Relaxed structures from a DFT study of these cases:
- Ge on Si's site in MoSi2 (I4/mmm)
- Ge on Mo's site in MoSi2 (I4/mmm)

They can include metastable forms and reference structures, such as a clean host or a free molecule. Learned potentials proposed many of the starting structures, and made any amorphous part.

A periodic cell (GeMo74Si150), relaxed in r2SCAN:
225
Lattice="-16.0086 0 0 0 16.0086 0 -8.0043 8.0043 -11.7282" pbc="T T T"
Si -19.193 9.619 -10.434
Si -16.009 9.61 -10.44
Si -12.824 9.619 -10.434
Si -22.319 9.698 -10.43
Si -9.698 9.698 -10.43
Si -22.398 12.824 -10.434
Si -19.192 12.825 -10.438
Si -16.009 12.813 -10.439
Si -12.825 12.825 -10.438
Si -9.619 12.824 -10.434
Si -22.408 16.009 -10.44
Si -19.204 16.009 -10.439
Si -16.009 16.009 -10.437
Si -12.813 16.009 -10.439
Si -9.61 16.009 -10.44
Si -22.398 19.193 -10.434
Si -19.192 19.192 -10.438
Si -16.009 19.204 -10.439
Si -12.825 19.192 -10.438
Si -9.619 19.193 -10.434
Si -22.319 22.319 -10.43
Si -9.698 22.319 -10.43
Si -19.193 22.398 -10.434
Si -16.009 22.408 -10.44
Si -12.824 22.398 -10.434
Si -20.797 8.004 -9.115
Si -17.606 8.004 -9.104
Si -14.411 8.004 -9.104
Si -11.22 8.004 -9.115
Si -20.788 11.229 -9.097
Si -17.603 11.212 -9.104
Si -14.415 11.212 -9.104
Si -11.229 11.229 -9.097
Si -8.004 11.22 -9.115
Si -20.806 14.415 -9.104
Si -17.606 14.412 -9.102
Si -14.412 14.412 -9.102
Si -11.212 14.415 -9.104
Si -8.004 14.411 -9.104
Si -20.806 17.603 -9.104
Si -17.606 17.606 -9.102
Si -14.412 17.606 -9.102
Si -11.212 17.603 -9.104
Si -8.004 17.606 -9.104
Si -20.788 20.788 -9.097
Si -17.603 20.806 -9.104
Si -14.415 20.806 -9.104
Si -11.229 20.788 -9.097
Si -8.004 20.797 -9.115
Si -8.004 8.004 -9.03
Mo -19.209 6.401 -7.819
Mo -16.009 6.403 -7.819
Mo -12.808 6.401 -7.819
Mo -9.606 6.403 -7.843
Mo -6.403 6.403 -7.843
Mo -19.209 9.607 -7.819
Mo -16.009 9.606 -7.819
Mo -12.808 9.607 -7.819
Mo -9.606 9.606 -7.843
Mo -6.403 9.606 -7.843
Mo -19.207 12.81 -7.815
Mo -16.009 12.81 -7.812
Mo -12.81 12.81 -7.815
Mo -9.607 12.808 -7.819
Mo -6.401 12.808 -7.819
Mo -19.207 16.009 -7.812
Mo -16.009 16.009 -7.804
Mo -12.81 16.009 -7.812
Mo -9.606 16.009 -7.819
Mo -6.403 16.009 -7.819
Mo -19.207 19.207 -7.815
Mo -16.009 19.207 -7.812
Mo -12.81 19.207 -7.815
Mo -9.607 19.209 -7.819
Mo -6.401 19.209 -7.819
Si -17.609 4.803 -6.53
Si -14.408 4.803 -6.53
Si -11.207 4.802 -6.529
Si -8.004 4.795 -6.534
Si -4.802 4.802 -6.529
Si -17.608 8.004 -6.53
Si -14.409 8.004 -6.53
Si -11.213 8.004 -6.534
Si -8.004 8.004 -6.523
Si -4.795 8.004 -6.534
Si -17.609 11.206 -6.53
Si -14.408 11.206 -6.53
Si -11.207 11.207 -6.529
Si -8.004 11.213 -6.534
Si -4.802 11.207 -6.529
Si -17.611 14.406 -6.524
Si -14.406 14.406 -6.524
Si -11.206 14.408 -6.53
Si -8.004 14.409 -6.53
Si -4.803 14.408 -6.53
Si -17.611 17.611 -6.524
Si -14.406 17.611 -6.524
Si -11.206 17.609 -6.53
Si -8.004 17.608 -6.53
Si -4.803 17.609 -6.53
Si -19.21 6.404 -5.198
Si -16.009 6.405 -5.198
Si -12.807 6.404 -5.198
Si -9.607 6.402 -5.204
Si -6.402 6.402 -5.204
Si -19.21 9.605 -5.198
Si -16.009 9.604 -5.198
Si -12.807 9.605 -5.198
Si -9.607 9.607 -5.204
Si -6.402 9.607 -5.204
Si -19.211 12.806 -5.199
Si -16.009 12.8 -5.194
Si -12.806 12.806 -5.199
Si -9.605 12.807 -5.198
Si -6.404 12.807 -5.198
Si -19.218 16.009 -5.194
Si -16.009 16.009 -5.205
Si -12.8 16.009 -5.194
Si -9.604 16.009 -5.198
Si -6.405 16.009 -5.198
Si -19.211 19.211 -5.199
Si -16.009 19.218 -5.194
Si -12.806 19.211 -5.199
Si -9.605 19.21 -5.198
Si -6.404 19.21 -5.198
Mo -17.612 4.804 -3.909
Mo -14.405 4.804 -3.909
Mo -11.203 4.806 -3.913
Mo -8.004 4.806 -3.916
Mo -4.806 4.806 -3.913
Mo -17.61 8.004 -3.909
Mo -14.407 8.004 -3.909
Mo -11.202 8.004 -3.916
Mo -8.004 8.004 -3.924
Mo -4.806 8.004 -3.916
Mo -17.612 11.205 -3.909
Mo -14.405 11.205 -3.909
Mo -11.203 11.203 -3.913
Mo -8.004 11.202 -3.916
Mo -4.806 11.203 -3.913
Mo -17.61 14.407 -3.885
Mo -14.407 14.407 -3.885
Mo -11.205 14.405 -3.909
Mo -8.004 14.407 -3.909
Mo -4.804 14.405 -3.909
Mo -17.61 17.61 -3.885
Mo -14.407 17.61 -3.885
Mo -11.205 17.612 -3.909
Mo -8.004 17.61 -3.909
Mo -4.804 17.612 -3.909
Si -16.009 16.009 -2.698
Si -16.009 3.216 -2.613
Si -12.784 3.225 -2.631
Si -9.598 3.207 -2.624
Si -6.41 3.207 -2.624
Si -3.225 3.225 -2.631
Si -16.009 6.407 -2.625
Si -12.801 6.41 -2.624
Si -9.601 6.407 -2.627
Si -6.407 6.407 -2.627
Si -3.207 6.41 -2.624
Si -16.009 9.602 -2.625
Si -12.801 9.598 -2.624
Si -9.601 9.601 -2.627
Si -6.407 9.601 -2.627
Si -3.207 9.598 -2.624
Si -16.009 12.792 -2.613
Si -12.784 12.784 -2.631
Si -9.598 12.801 -2.624
Si -6.41 12.801 -2.624
Si -3.225 12.784 -2.631
Si -12.792 16.009 -2.613
Si -9.602 16.009 -2.625
Si -6.407 16.009 -2.625
Si -3.216 16.009 -2.613
Si -11.189 1.615 -1.294
Si -8.004 1.605 -1.288
Si -4.82 1.615 -1.294
Si -14.315 1.694 -1.298
Si -1.694 1.694 -1.298
Si -14.394 4.82 -1.294
Si -11.188 4.821 -1.29
Si -8.004 4.809 -1.289
Si -4.821 4.821 -1.29
Si -1.615 4.82 -1.294
Si -14.403 8.004 -1.288
Si -11.2 8.004 -1.289
Si -8.004 8.004 -1.291
Si -4.809 8.004 -1.289
Si -1.605 8.004 -1.288
Si -14.394 11.189 -1.294
Si -11.188 11.188 -1.29
Si -8.004 11.2 -1.289
Si -4.821 11.188 -1.29
Si -1.615 11.189 -1.294
Si -14.315 14.315 -1.298
Si -1.694 14.315 -1.298
Si -11.189 14.394 -1.294
Si -8.004 14.403 -1.288
Si -4.82 14.394 -1.294
Mo -12.811 0 0
Mo -9.621 0 0
Mo -6.387 0 0
Mo -3.198 0 0
Ge 0 0 0
Mo -12.784 3.225 0
Mo -9.601 3.206 0
Mo -6.407 3.206 0
Mo -3.225 3.225 0
Mo 0 3.198 0
Mo -12.803 6.407 0
Mo -9.601 6.408 0
Mo -6.408 6.408 0
Mo -3.206 6.407 0
Mo 0 6.387 0
Mo -12.803 9.601 0
Mo -9.601 9.601 0
Mo -6.408 9.601 0
Mo -3.206 9.601 0
Mo 0 9.621 0
Mo -12.784 12.784 0
Mo -9.601 12.803 0
Mo -6.407 12.803 0
Mo -3.225 12.784 0
Mo 0 12.811 0

A periodic cell (GeMo75Si149), relaxed in r2SCAN:
225
Lattice="-16.0086 0 0 0 16.0086 0 -8.0043 8.0043 -11.7282" pbc="T T T"
Mo -24.001 8.016 -11.718
Mo -11.218 8.016 -11.718
Mo -24.001 20.799 -11.718
Mo -11.218 20.799 -11.718
Si -22.411 9.607 -10.437
Si -19.21 9.605 -10.44
Si -16.009 9.605 -10.44
Si -12.808 9.607 -10.437
Si -9.605 9.607 -10.438
Si -22.412 12.807 -10.44
Si -19.21 12.807 -10.44
Si -16.009 12.807 -10.44
Si -12.807 12.807 -10.44
Si -9.605 12.807 -10.44
Si -22.412 16.008 -10.44
Si -19.21 16.008 -10.44
Si -16.009 16.008 -10.44
Si -12.807 16.008 -10.44
Si -9.605 16.008 -10.44
Si -22.411 19.209 -10.437
Si -19.21 19.21 -10.44
Si -16.009 19.21 -10.44
Si -12.808 19.209 -10.437
Si -9.605 19.209 -10.438
Si -22.41 22.412 -10.438
Si -19.21 22.412 -10.44
Si -16.009 22.412 -10.44
Si -12.809 22.412 -10.438
Si -9.605 22.412 -10.42
Si -20.81 8.005 -9.106
Si -17.609 8.004 -9.107
Si -14.408 8.005 -9.106
Si -11.209 8.007 -9.105
Si -8.002 8.007 -9.105
Si -20.811 11.206 -9.107
Si -17.609 11.206 -9.107
Si -14.408 11.206 -9.107
Si -11.206 11.207 -9.106
Si -8.004 11.207 -9.106
Si -20.811 14.408 -9.107
Si -17.609 14.408 -9.107
Si -14.408 14.408 -9.107
Si -11.206 14.408 -9.107
Si -8.004 14.408 -9.107
Si -20.811 17.609 -9.107
Si -17.609 17.609 -9.107
Si -14.408 17.609 -9.107
Si -11.206 17.609 -9.106
Si -8.004 17.609 -9.106
Si -20.81 20.811 -9.106
Si -17.609 20.811 -9.107
Si -14.408 20.811 -9.106
Si -11.209 20.809 -9.105
Si -8.002 20.809 -9.105
Mo -19.21 6.403 -7.819
Mo -16.009 6.403 -7.819
Mo -12.808 6.403 -7.817
Mo -9.605 6.403 -7.816
Mo -6.402 6.403 -7.817
Mo -19.21 9.605 -7.819
Mo -16.009 9.605 -7.819
Mo -12.808 9.606 -7.818
Mo -9.605 9.606 -7.817
Mo -6.402 9.606 -7.818
Mo -19.211 12.806 -7.82
Mo -16.008 12.806 -7.82
Mo -12.807 12.807 -7.819
Mo -9.605 12.807 -7.819
Mo -6.403 12.807 -7.819
Mo -19.211 16.009 -7.82
Mo -16.008 16.009 -7.82
Mo -12.807 16.008 -7.819
Mo -9.605 16.008 -7.819
Mo -6.403 16.008 -7.819
Mo -19.21 19.21 -7.819
Mo -16.009 19.21 -7.819
Mo -12.808 19.209 -7.818
Mo -9.605 19.209 -7.817
Mo -6.402 19.209 -7.818
Si -17.609 4.803 -6.531
Si -14.408 4.803 -6.531
Si -11.206 4.802 -6.53
Si -8.004 4.802 -6.53
Si -4.802 4.803 -6.531
Si -17.609 8.004 -6.531
Si -14.408 8.004 -6.531
Si -11.206 8.004 -6.53
Si -8.004 8.004 -6.53
Si -4.802 8.004 -6.531
Si -17.609 11.205 -6.532
Si -14.407 11.206 -6.531
Si -11.206 11.206 -6.531
Si -8.004 11.206 -6.531
Si -4.803 11.206 -6.531
Si -17.609 14.408 -6.534
Si -14.407 14.408 -6.532
Si -11.206 14.408 -6.531
Si -8.005 14.408 -6.531
Si -4.804 14.408 -6.532
Si -17.609 17.61 -6.532
Si -14.407 17.61 -6.531
Si -11.206 17.609 -6.531
Si -8.004 17.609 -6.531
Si -4.803 17.61 -6.531
Si -19.21 6.403 -5.197
Si -16.008 6.403 -5.197
Si -12.807 6.403 -5.197
Si -9.605 6.403 -5.196
Si -6.403 6.403 -5.197
Si -19.211 9.604 -5.198
Si -16.008 9.604 -5.198
Si -12.805 9.603 -5.198
Si -9.605 9.605 -5.197
Si -6.405 9.603 -5.198
Si -19.209 12.808 -5.202
Si -16.01 12.808 -5.202
Si -12.806 12.806 -5.198
Si -9.605 12.807 -5.197
Si -6.405 12.806 -5.198
Si -19.209 16.008 -5.202
Si -16.01 16.008 -5.202
Si -12.806 16.009 -5.198
Si -9.605 16.009 -5.197
Si -6.405 16.009 -5.198
Si -19.211 19.212 -5.198
Si -16.008 19.212 -5.198
Si -12.805 19.212 -5.198
Si -9.605 19.21 -5.197
Si -6.405 19.212 -5.198
Mo -17.609 4.803 -3.909
Mo -14.407 4.803 -3.909
Mo -11.206 4.803 -3.909
Mo -8.005 4.803 -3.909
Mo -4.803 4.803 -3.909
Mo -17.609 8.004 -3.909
Mo -14.407 8.004 -3.909
Mo -11.206 8.004 -3.909
Mo -8.005 8.004 -3.909
Mo -4.803 8.004 -3.909
Mo -17.609 11.205 -3.91
Mo -14.405 11.203 -3.912
Mo -11.206 11.206 -3.909
Mo -8.005 11.206 -3.909
Mo -4.805 11.203 -3.912
Mo -17.609 14.408 -3.934
Mo -14.407 14.408 -3.91
Mo -11.206 14.408 -3.909
Mo -8.004 14.408 -3.909
Mo -4.804 14.408 -3.91
Mo -17.609 17.611 -3.91
Mo -14.405 17.612 -3.912
Mo -11.206 17.61 -3.909
Mo -8.005 17.61 -3.909
Mo -4.805 17.612 -3.912
Si -16.009 3.204 -2.621
Si -12.806 3.203 -2.621
Si -9.605 3.202 -2.621
Si -6.404 3.203 -2.621
Si -3.202 3.204 -2.621
Si -16.008 6.403 -2.621
Si -12.807 6.403 -2.621
Si -9.605 6.403 -2.621
Si -6.404 6.403 -2.621
Si -3.202 6.403 -2.621
Si -16.009 9.603 -2.621
Si -12.806 9.604 -2.621
Si -9.605 9.605 -2.621
Si -6.404 9.604 -2.621
Si -3.202 9.603 -2.621
Si -15.988 12.786 -2.634
Si -12.805 12.807 -2.621
Si -9.605 12.807 -2.621
Si -6.405 12.807 -2.621
Si -3.222 12.786 -2.634
Si -15.988 16.029 -2.634
Si -12.805 16.009 -2.621
Si -9.605 16.009 -2.621
Si -6.405 16.009 -2.621
Si -3.222 16.029 -2.634
Si -14.404 1.605 -1.286
Si -11.205 1.601 -1.288
Si -8.005 1.601 -1.288
Si -4.807 1.605 -1.286
Si -1.601 1.602 -1.285
Si -14.407 4.803 -1.288
Si -11.206 4.803 -1.288
Si -8.005 4.803 -1.288
Si -4.803 4.803 -1.288
Si -1.601 4.803 -1.287
Si -14.407 8.004 -1.288
Si -11.206 8.004 -1.288
Si -8.005 8.004 -1.288
Si -4.803 8.004 -1.288
Si -1.601 8.004 -1.287
Si -14.404 11.202 -1.286
Si -11.205 11.206 -1.288
Si -8.005 11.206 -1.288
Si -4.807 11.202 -1.286
Si -1.601 11.205 -1.285
Si -14.406 14.408 -1.285
Si -11.206 14.408 -1.287
Si -8.005 14.408 -1.287
Si -4.804 14.408 -1.285
Ge -1.601 14.408 -1.303
Mo -12.805 0.001 0
Mo -9.605 0 0
Mo -6.406 0.001 0
Mo -12.806 3.203 0
Mo -9.605 3.202 0
Mo -6.404 3.203 0
Mo -3.202 3.204 0
Mo 0.001 3.204 0
Mo -12.807 6.403 0
Mo -9.605 6.403 0
Mo -6.404 6.403 0
Mo -3.202 6.403 0
Mo 0 6.403 0
Mo -12.806 9.604 0
Mo -9.605 9.605 0
Mo -6.404 9.604 0
Mo -3.202 9.603 0
Mo 0.001 9.603 0
Mo -12.805 12.806 0
Mo -9.605 12.807 0
Mo -6.406 12.806 0
